Relaxed crystal structures

PbHg15Cd16O32 (C2/m), relaxed in r2SCANh:
{"group": "C2/m", "cell": {"a": 16.56, "b": 13.859, "c": 11.825, "beta": 134.36}, "sites": [["Pb", "2a", 0, 0, 0], ["Hg", "2b", 0, 0.5, 0], ["Hg", "2c", 0, 0, 0.5], ["Hg", "2d", 0, 0.5, 0.5], ["Hg", "4g", 0, 0.2508, 0], ["Hg", "4h", 0, 0.249, 0.5], ["Hg", "8j", 0.2485, 0.3752, 0.7422], ["Hg", "8j", 0.2496, 0.1271, 0.7576], ["Cd", "4e", 0.25, 0.25, 0], ["Cd", "4f", 0.25, 0.25, 0.5], ["Cd", "4i", 0.2455, 0, 0.0041], ["Cd", "4i", 0.2544, 0, 0.5135], ["Cd", "8j", 0.0023, 0.3743, 0.7511], ["Cd", "8j", 0.0056, 0.124, 0.2609], ["O", "4i", 0.085, 0, 0.7294], ["O", "4i", 0.0927, 0, 0.2607], ["O", "4i", 0.4172, 0, 0.2717], ["O", "4i", 0.4239, 0, 0.7757], ["O", "8j", 0.0787, 0.2498, 0.2268], ["O", "8j", 0.0822, 0.2475, 0.7291], ["O", "8j", 0.1585, 0.1194, 0.025], ["O", "8j", 0.1647, 0.3737, 0.514], ["O", "8j", 0.1728, 0.1292, 0.5328], ["O", "8j", 0.1741, 0.3749, 0.0165]]}

Hg16Cd16O31S (Cm), relaxed in r2SCANh:
{"group": "Cm", "cell": {"a": 15.9, "b": 13.923, "c": 12.116, "beta": 129.16}, "sites": [["Hg", "2a", 0, 0, 0], ["Hg", "2a", 0.0051, 0, 0.5032], ["Hg", "2a", 0.4705, 0, 0.4817], ["Hg", "2a", 0.5041, 0, 0.0052], ["Hg", "4b", 0.0032, 0.2512, 0.0048], ["Hg", "4b", 0.0032, 0.3738, 0.7552], ["Hg", "4b", 0.004, 0.2495, 0.5045], ["Hg", "4b", 0.006, 0.1253, 0.7567], ["Hg", "4b", 0.006, 0.3751, 0.2553], ["Hg", "4b", 0.4993, 0.3724, 0.252], ["Cd", "2a", 0.2454, 0, 0.5027], ["Cd", "2a", 0.2564, 0, 0.0085], ["Cd", "2a", 0.7503, 0, 0.0009], ["Cd", "2a", 0.7637, 0, 0.4975], ["Cd", "4b", 0.2443, 0.127, 0.2468], ["Cd", "4b", 0.2531, 0.3733, 0.2509], ["Cd", "4b", 0.2541, 0.2475, 0.0067], ["Cd", "4b", 0.2536, 0.2504, 0.5046], ["Cd", "4b", 0.2547, 0.1238, 0.7566], ["Cd", "4b", 0.2565, 0.3681, 0.7618], ["O", "2a", 0.1542, 0, 0.0847], ["O", "2a", 0.1607, 0, 0.5975], ["O", "2a", 0.3174, 0, 0.3949], ["O", "2a", 0.3491, 0, 0.9174], ["O", "2a", 0.6587, 0, 0.0925], ["O", "2a", 0.8456, 0, 0.9141], ["O", "2a", 0.8492, 0, 0.4073], ["O", "4b", 0.1541, 0.1288, 0.3419], ["O", "4b", 0.1574, 0.2494, 0.0902], ["O", "4b", 0.1589, 0.3719, 0.8465], ["O", "4b", 0.16, 0.2458, 0.5956], ["O", "4b", 0.1615, 0.1239, 0.8466], ["O", "4b", 0.161, 0.3734, 0.3395], ["O", "4b", 0.344, 0.3746, 0.1609], ["O", "4b", 0.3476, 0.1251, 0.665], ["O", "4b", 0.3481, 0.2482, 0.414], ["O", "4b", 0.3489, 0.2476, 0.919], ["O", "4b", 0.3501, 0.3754, 0.6656], ["O", "4b", 0.351, 0.1238, 0.1714], ["S", "2a", 0.6449, 0, 0.5734]]}

Hg16Cd16O31Te (Cm), relaxed in r2SCAN:
{"group": "Cm", "cell": {"a": 15.554, "b": 14.021, "c": 12.247, "beta": 126.34}, "sites": [["Hg", "2a", 0, 0, 0], ["Hg", "2a", 0.0077, 0, 0.5039], ["Hg", "2a", 0.4476, 0, 0.4782], ["Hg", "2a", 0.5056, 0, 0.0076], ["Hg", "4b", 0.0041, 0.3729, 0.7574], ["Hg", "4b", 0.0056, 0.2526, 0.0085], ["Hg", "4b", 0.0065, 0.249, 0.5081], ["Hg", "4b", 0.0082, 0.1248, 0.7582], ["Hg", "4b", 0.0084, 0.3758, 0.2574], ["Hg", "4b", 0.4972, 0.3692, 0.2531], ["Cd", "2a", 0.2389, 0, 0.5031], ["Cd", "2a", 0.2587, 0, 0.0114], ["Cd", "2a", 0.7495, 0, 0.0013], ["Cd", "2a", 0.7722, 0, 0.4944], ["Cd", "4b", 0.241, 0.1286, 0.2458], ["Cd", "4b", 0.2551, 0.2454, 0.0094], ["Cd", "4b", 0.2549, 0.2513, 0.507], ["Cd", "4b", 0.2547, 0.3722, 0.2512], ["Cd", "4b", 0.2572, 0.1227, 0.7595], ["Cd", "4b", 0.2621, 0.3621, 0.7723], ["O", "2a", 0.1553, 0, 0.0897], ["O", "2a", 0.1642, 0, 0.6108], ["O", "2a", 0.292, 0, 0.374], ["O", "2a", 0.3489, 0, 0.9118], ["O", "2a", 0.6618, 0, 0.1027], ["O", "2a", 0.8439, 0, 0.9077], ["O", "2a", 0.8509, 0, 0.3947], ["O", "4b", 0.1531, 0.1335, 0.3525], ["O", "4b", 0.1608, 0.2491, 0.1002], ["O", "4b", 0.1617, 0.3698, 0.8591], ["O", "4b", 0.1653, 0.1234, 0.8568], ["O", "4b", 0.1646, 0.2435, 0.6082], ["O", "4b", 0.1659, 0.3735, 0.3476], ["O", "4b", 0.3405, 0.374, 0.1512], ["O", "4b", 0.3466, 0.1245, 0.6573], ["O", "4b", 0.3486, 0.2471, 0.4087], ["O", "4b", 0.35, 0.2438, 0.9167], ["O", "4b", 0.3512, 0.1232, 0.1668], ["O", "4b", 0.3507, 0.3764, 0.659], ["Te", "2a", 0.6405, 0, 0.577]]}

Hg15Cd17O32 (C2/m), no spin, relaxed in r2SCANh:
{"group": "C2/m", "cell": {"a": 17.434, "b": 13.842, "c": 12.023, "beta": 136.95}, "sites": [["Cd", "2a", 0, 0, 0], ["Hg", "2b", 0, 0.5, 0], ["Hg", "2c", 0, 0, 0.5], ["Hg", "2d", 0, 0.5, 0.5], ["Hg", "4g", 0, 0.2499, 0], ["Hg", "4h", 0, 0.2494, 0.5], ["Hg", "8j", 0.2505, 0.3753, 0.7488], ["Hg", "8j", 0.2498, 0.1253, 0.7511], ["Cd", "4e", 0.25, 0.25, 0], ["Cd", "4f", 0.25, 0.25, 0.5], ["Cd", "4i", 0.2489, 0, 0.0006], ["Cd", "4i", 0.2498, 0, 0.5005], ["Cd", "8j", 0.0005, 0.3749, 0.7502], ["Cd", "8j", 0.0017, 0.1241, 0.2513], ["O", "4i", 0.0753, 0, 0.7269], ["O", "4i", 0.0781, 0, 0.2293], ["O", "4i", 0.4239, 0, 0.2727], ["O", "4i", 0.4252, 0, 0.7735], ["O", "8j", 0.0755, 0.2501, 0.2268], ["O", "8j", 0.0754, 0.2492, 0.7271], ["O", "8j", 0.1722, 0.1242, 0.0232], ["O", "8j", 0.1737, 0.3748, 0.5213], ["O", "8j", 0.1752, 0.1255, 0.5248], ["O", "8j", 0.1756, 0.375, 0.0223]]}

Hg16Cd16O31Se (Cm), relaxed in r2SCANh:
{"group": "Cm", "cell": {"a": 15.806, "b": 13.943, "c": 12.154, "beta": 128.4}, "sites": [["Hg", "2a", 0, 0, 0], ["Hg", "2a", 0.0064, 0, 0.5039], ["Hg", "2a", 0.4616, 0, 0.4779], ["Hg", "2a", 0.5049, 0, 0.0066], ["Hg", "4b", 0.0042, 0.2519, 0.0064], ["Hg", "4b", 0.0037, 0.3734, 0.7562], ["Hg", "4b", 0.0051, 0.2495, 0.5061], ["Hg", "4b", 0.0072, 0.1251, 0.7581], ["Hg", "4b", 0.0073, 0.3754, 0.2566], ["Hg", "4b", 0.4988, 0.3713, 0.2527], ["Cd", "2a", 0.2435, 0, 0.5034], ["Cd", "2a", 0.2577, 0, 0.0103], ["Cd", "2a", 0.7502, 0, 0.0012], ["Cd", "2a", 0.7675, 0, 0.4969], ["Cd", "4b", 0.2427, 0.1277, 0.2462], ["Cd", "4b", 0.2543, 0.2508, 0.5059], ["Cd", "4b", 0.2539, 0.3729, 0.2513], ["Cd", "4b", 0.2549, 0.2467, 0.0082], ["Cd", "4b", 0.2559, 0.1234, 0.7582], ["Cd", "4b", 0.2587, 0.3657, 0.7663], ["O", "2a", 0.1542, 0, 0.0855], ["O", "2a", 0.1623, 0, 0.6021], ["O", "2a", 0.3079, 0, 0.3874], ["O", "2a", 0.3495, 0, 0.9167], ["O", "2a", 0.6599, 0, 0.0958], ["O", "2a", 0.8453, 0, 0.9129], ["O", "2a", 0.8501, 0, 0.4037], ["O", "4b", 0.1538, 0.1305, 0.3451], ["O", "4b", 0.1585, 0.2494, 0.0931], ["O", "4b", 0.16, 0.371, 0.8507], ["O", "4b", 0.1618, 0.2449, 0.6], ["O", "4b", 0.163, 0.1237, 0.8503], ["O", "4b", 0.1628, 0.3734, 0.3421], ["O", "4b", 0.3431, 0.3744, 0.1585], ["O", "4b", 0.3476, 0.125, 0.6634], ["O", "4b", 0.3487, 0.2477, 0.413], ["O", "4b", 0.3498, 0.2462, 0.9196], ["O", "4b", 0.3508, 0.3758, 0.6646], ["O", "4b", 0.3517, 0.1235, 0.1714], ["Se", "2a", 0.6434, 0, 0.5736]]}

Hg15Cd16ZnO32 (C2/m), relaxed in r2SCANh:
{"group": "C2/m", "cell": {"a": 15.966, "b": 13.859, "c": 12.005, "beta": 130.5}, "sites": [["Hg", "2a", 0, 0, 0], ["Hg", "2b", 0, 0.5, 0], ["Hg", "2c", 0, 0, 0.5], ["Hg", "4g", 0, 0.2493, 0], ["Hg", "4h", 0, 0.2502, 0.5], ["Hg", "8j", 0.0004, 0.3754, 0.7496], ["Hg", "8j", 0.002, 0.1242, 0.2513], ["Cd", "4e", 0.25, 0.25, 0], ["Cd", "4f", 0.25, 0.25, 0.5], ["Cd", "4i", 0.2484, 0, 0.9989], ["Cd", "4i", 0.2541, 0, 0.5015], ["Cd", "8j", 0.2457, 0.3765, 0.7452], ["Cd", "8j", 0.2499, 0.1249, 0.75], ["Zn", "2d", 0, 0.5, 0.5], ["O", "4i", 0.1549, 0, 0.5838], ["O", "4i", 0.1563, 0, 0.0891], ["O", "4i", 0.345, 0, 0.9157], ["O", "4i", 0.362, 0, 0.4284], ["O", "8j", 0.153, 0.1251, 0.8333], ["O", "8j", 0.1543, 0.3749, 0.3344], ["O", "8j", 0.1555, 0.2493, 0.0861], ["O", "8j", 0.1545, 0.2497, 0.5837], ["O", "8j", 0.1555, 0.3753, 0.8354], ["O", "8j", 0.1572, 0.1236, 0.3361]]}

MgHg15Cd16O32 (C2/m), relaxed in r2SCANh:
{"group": "C2/m", "cell": {"a": 16.673, "b": 13.842, "c": 11.793, "beta": 134.78}, "sites": [["Mg", "2a", 0, 0, 0], ["Hg", "2b", 0, 0.5, 0], ["Hg", "2c", 0, 0, 0.5], ["Hg", "2d", 0, 0.5, 0.5], ["Hg", "4g", 0, 0.2512, 0], ["Hg", "4h", 0, 0.2484, 0.5], ["Hg", "8j", 0.2485, 0.1243, 0.2447], ["Hg", "8j", 0.2487, 0.1248, 0.7469], ["Cd", "4e", 0.25, 0.25, 0], ["Cd", "4f", 0.25, 0.25, 0.5], ["Cd", "4i", 0.2462, 0, 0.4923], ["Cd", "4i", 0.2481, 0, 0.9998], ["Cd", "8j", 0.0013, 0.375, 0.2518], ["Cd", "8j", 0.0045, 0.1228, 0.7582], ["O", "4i", 0.0764, 0, 0.4254], ["O", "4i", 0.0827, 0, 0.9464], ["O", "4i", 0.4182, 0, 0.5662], ["O", "4i", 0.4213, 0, 0.0705], ["O", "8j", 0.0791, 0.2478, 0.4291], ["O", "8j", 0.0806, 0.2511, 0.9324], ["O", "8j", 0.1626, 0.1218, 0.3041], ["O", "8j", 0.168, 0.3743, 0.8185], ["O", "8j", 0.1712, 0.1249, 0.8193], ["O", "8j", 0.174, 0.3749, 0.3265]]}

SrHg16Cd15O32 (C2/m), relaxed in r2SCANh:
{"group": "C2/m", "cell": {"a": 15.645, "b": 13.953, "c": 12.115, "beta": 127.9}, "sites": [["Sr", "2a", 0, 0, 0], ["Hg", "4e", 0.25, 0.25, 0], ["Hg", "4f", 0.25, 0.25, 0.5], ["Hg", "4i", 0.2492, 0, 0.499], ["Hg", "4i", 0.2528, 0, 0.9962], ["Hg", "8j", 0.2467, 0.3706, 0.7448], ["Hg", "8j", 0.2498, 0.1247, 0.7485], ["Cd", "2b", 0, 0.5, 0], ["Cd", "2c", 0, 0, 0.5], ["Cd", "2d", 0, 0.5, 0.5], ["Cd", "4g", 0, 0.2531, 0], ["Cd", "4h", 0, 0.2508, 0.5], ["Cd", "8j", 0.0001, 0.1268, 0.7465], ["Cd", "8j", 0.0013, 0.3752, 0.2511], ["O", "4i", 0.0927, 0, 0.4064], ["O", "4i", 0.0963, 0, 0.8993], ["O", "4i", 0.4055, 0, 0.591], ["O", "4i", 0.4099, 0, 0.0953], ["O", "8j", 0.0914, 0.3755, 0.6568], ["O", "8j", 0.0932, 0.1257, 0.6549], ["O", "8j", 0.0933, 0.2499, 0.9068], ["O", "8j", 0.0938, 0.2514, 0.4095], ["O", "8j", 0.0936, 0.3764, 0.1578], ["O", "8j", 0.098, 0.1345, 0.1672]]}

CaHg16Cd15O32 (C2/m), relaxed in r2SCANh:
{"group": "C2/m", "cell": {"a": 15.621, "b": 13.906, "c": 12.071, "beta": 127.92}, "sites": [["Ca", "2a", 0, 0, 0], ["Hg", "4e", 0.25, 0.25, 0], ["Hg", "4f", 0.25, 0.25, 0.5], ["Hg", "4i", 0.2497, 0, 0.4996], ["Hg", "4i", 0.2506, 0, 0.999], ["Hg", "8j", 0.2488, 0.3736, 0.7482], ["Hg", "8j", 0.25, 0.1249, 0.7498], ["Cd", "2b", 0, 0.5, 0], ["Cd", "2c", 0, 0, 0.5], ["Cd", "2d", 0, 0.5, 0.5], ["Cd", "4g", 0, 0.2507, 0], ["Cd", "4h", 0, 0.25, 0.5], ["Cd", "8j", 0, 0.1255, 0.2508], ["Cd", "8j", 0.0004, 0.375, 0.2503], ["O", "4i", 0.093, 0, 0.407], ["O", "4i", 0.0945, 0, 0.9077], ["O", "4i", 0.4062, 0, 0.592], ["O", "4i", 0.4073, 0, 0.0928], ["O", "8j", 0.0934, 0.125, 0.6573], ["O", "8j", 0.0935, 0.2502, 0.4081], ["O", "8j", 0.0933, 0.2498, 0.9075], ["O", "8j", 0.0934, 0.3753, 0.1577], ["O", "8j", 0.0926, 0.3749, 0.6572], ["O", "8j", 0.0949, 0.1269, 0.16]]}
